Relaxed point defects in Ti6CN2 (P42/mnm)

Each is one defect in a periodic cell, named by the atoms that it adds and removes. Nearby atoms may have rearranged, and its site needn't be the most stable one. Unless it was free, the lattice is the bulk crystal's, which may come from another functional.

One interstitial H atom (C8HN16Ti48), relaxed in r2SCAN with the lattice free:
73
Lattice="9.9209 0.0001 0 -4.9604 4.9602 9.1799 -19.8418 -0.0002 18.3599" pbc="T T T"
Ti 1.457 1.47 3.036
Ti 6.414 1.471 3.036
Ti -1.019 0.994 4.595
Ti 3.94 0.991 4.595
C 2.456 2.474 4.595
C 7.417 2.473 4.596
Ti -3.506 1.47 6.157
Ti 1.455 1.471 6.155
Ti -5.985 1 7.627
Ti -1.028 0.995 7.633
Ti 0.986 3.949 7.625
Ti -3.978 3.955 7.627
N -2.5 2.479 7.663
N 2.462 2.476 7.666
C -4.981 0 9.187
Ti -3.516 1.497 9.168
Ti 1.464 1.475 9.186
Ti -1.5 3.474 9.185
Ti 3.46 3.474 9.187
C -0.018 4.951 9.186
C 4.939 4.959 9.186
Ti -5.986 0.998 10.746
Ti -1.018 1.012 10.731
N -7.458 2.475 10.705
N -2.506 2.481 10.703
Ti 0.985 3.949 10.746
Ti -3.978 3.951 10.745
Ti -8.465 1.473 12.217
Ti -3.517 1.477 12.23
Ti -6.454 3.48 12.216
Ti -1.496 3.48 12.216
N -9.935 0.002 12.258
N -4.98 4.958 12.256
N -0.02 4.952 12.256
Ti -10.919 1.011 13.794
Ti -5.979 0.995 13.777
C -7.457 2.477 13.776
C -2.495 2.476 13.775
Ti -8.941 3.956 13.775
Ti -3.979 3.959 13.775
Ti -13.421 1.467 15.329
Ti -8.462 1.473 15.334
Ti -11.415 3.48 15.335
Ti -6.454 3.481 15.337
N -9.94 4.953 15.296
N -4.981 4.957 15.296
Ti -15.904 0.995 16.807
Ti -10.946 1.001 16.805
N -12.423 2.475 16.846
N -7.461 2.471 16.843
Ti -13.896 3.95 16.807
Ti -8.933 3.955 16.813
Ti -16.365 3.453 18.348
Ti -13.421 1.476 18.367
Ti -8.461 1.477 18.365
Ti -11.424 3.475 18.366
C -4.979 4.95 18.367
Ti -15.904 0.999 19.925
Ti -10.945 1.002 19.926
N -17.375 2.469 19.883
N -12.424 2.475 19.885
Ti -8.943 3.938 19.911
Ti -13.896 3.952 19.926
H -7.46 4.955 20.657
Ti -16.365 3.473 21.41
Ti -11.416 3.477 21.397
N -9.947 4.949 21.438
Ti -18.883 3.939 22.973
Ti -13.902 3.956 22.957
Ti -21.341 3.477 24.514
Ti -16.381 3.483 24.509
N -19.865 4.955 24.479
N -14.897 4.955 24.479

One Ti vacancy (C8N16Ti47), relaxed in r2SCAN:
71
Lattice="-9.9164 0 0 4.9582 4.9582 9.1786 0 19.8329 18.3571" pbc="T T T"
C -9.879 0.038 0.056
Ti -6.016 1.005 1.554
Ti -0.98 1.028 1.607
Ti -3.989 3.94 4.59
Ti 1 3.931 4.61
Ti -1.488 3.493 6.135
N 0.009 4.948 6.11
N -4.958 4.958 6.115
Ti -8.447 6.436 6.147
Ti -3.485 6.432 6.138
Ti -6.419 3.497 6.206
Ti -5.956 5.964 7.637
Ti -0.999 5.967 7.606
N -2.462 7.454 7.617
N -7.434 7.439 7.66
Ti -3.448 6.468 9.117
Ti -1.459 8.458 9.109
C -0.02 4.974 9.186
Ti 1.474 6.439 9.181
Ti -6.444 8.436 9.196
C -4.942 9.896 9.186
N -2.474 7.442 10.641
N 2.452 7.43 10.698
Ti -3.953 8.859 10.733
Ti 0.977 8.899 10.739
Ti -5.957 10.913 10.736
Ti -1.017 10.893 10.739
Ti -1.549 8.367 12.204
Ti 3.398 8.489 12.208
N -0.038 9.879 12.248
Ti -3.495 11.37 12.212
Ti 1.457 11.373 12.211
N -4.965 9.863 12.252
Ti -3.918 13.924 13.716
Ti -1.018 10.886 13.768
Ti 3.96 10.911 13.768
C -7.438 12.395 13.757
C -2.488 12.378 13.77
Ti 0.994 13.876 13.768
N -4.917 14.916 15.24
Ti -6.416 13.417 15.296
Ti -1.465 13.386 15.314
N -0.01 14.884 15.289
Ti -8.438 16.344 15.325
Ti -3.457 16.376 15.394
Ti -3.942 13.884 16.781
Ti 1.009 13.875 16.785
Ti -5.949 15.891 16.781
Ti -0.998 15.878 16.818
N -7.435 17.357 16.838
N -2.459 17.374 16.877
C -4.951 14.882 18.351
Ti 1.481 16.349 18.359
Ti -3.476 16.357 18.365
Ti -6.438 18.347 18.375
Ti -1.467 18.366 18.381
N 2.472 17.326 19.877
N -2.482 17.35 19.887
Ti -3.962 18.834 19.914
Ti 1.028 18.853 19.964
Ti -1.492 18.341 21.387
Ti 3.531 18.273 21.387
N -5.011 19.826 21.431
N -0.005 19.827 21.418
Ti -3.505 21.297 21.391
Ti -0.95 20.874 22.895
C -2.497 22.303 22.948
Ti 3.931 20.833 22.967
C 2.452 22.285 22.959
Ti -3.952 23.793 25.994
Ti 1.003 23.793 25.996

One N vacancy (C8N15Ti48), relaxed in r2SCAN:
71
Lattice="-9.9164 0 0 4.9582 4.9582 9.1786 0 19.8329 18.3571" pbc="T T T"
C -4.958 0 0
Ti -1.01 1.01 1.52
Ti -5.954 1.013 1.56
C -7.436 2.48 4.583
C -2.483 2.483 4.596
Ti -8.905 3.972 4.591
Ti -3.958 3.958 4.586
Ti -6.435 3.481 6.145
N -4.958 4.958 6.104
N 0 4.958 6.11
Ti -3.481 6.435 6.145
Ti -1.472 3.481 6.151
Ti -8.445 6.436 6.151
Ti -5.964 5.964 7.61
Ti -1.007 5.966 7.62
N -7.438 7.438 7.661
N -2.479 7.437 7.658
C -4.958 4.958 9.144
Ti -3.486 6.43 9.196
Ti 1.481 6.436 9.177
Ti -6.436 8.435 9.177
Ti -1.482 8.434 9.179
C -4.958 9.916 9.179
C 0 9.916 9.182
N -2.482 7.435 10.704
N 2.48 7.436 10.696
Ti -3.946 8.921 10.738
Ti 1.007 8.909 10.74
Ti -5.971 10.912 10.738
Ti -1.007 10.924 10.74
Ti -1.471 8.445 12.209
Ti 3.496 8.421 12.213
N -4.958 9.916 12.249
N 0 9.916 12.246
Ti -3.496 11.412 12.213
Ti 1.471 11.387 12.209
Ti -1 10.916 13.764
Ti 3.947 10.902 13.77
C -7.438 12.395 13.762
C -2.476 12.392 13.775
Ti -3.943 13.859 13.805
Ti 0.986 13.863 13.77
Ti -6.424 13.408 15.304
Ti -1.478 13.403 15.329
N -4.958 14.875 15.31
N 0 14.875 15.288
Ti -8.439 16.347 15.329
Ti -3.492 16.341 15.304
Ti -3.954 13.87 16.804
Ti 1.008 13.868 16.799
Ti -5.963 15.879 16.804
Ti -1.008 15.882 16.799
N -7.437 17.353 16.839
N -2.479 17.354 16.836
Ti -3.476 16.357 18.358
Ti 1.478 16.356 18.355
Ti -6.44 18.355 18.355
Ti -1.472 18.361 18.374
N -2.477 17.356 19.882
N 2.478 17.355 19.875
Ti -3.963 18.82 19.917
Ti 1.01 18.823 19.877
Ti -1.468 18.364 21.389
Ti 3.462 18.371 21.391
N -4.958 19.833 21.428
Ti -3.462 21.295 21.391
Ti 1.468 21.301 21.389
Ti -5.944 20.844 22.948
Ti -1.016 20.848 22.984
Ti -3.952 23.785 25.968
Ti 1.007 23.783 25.977
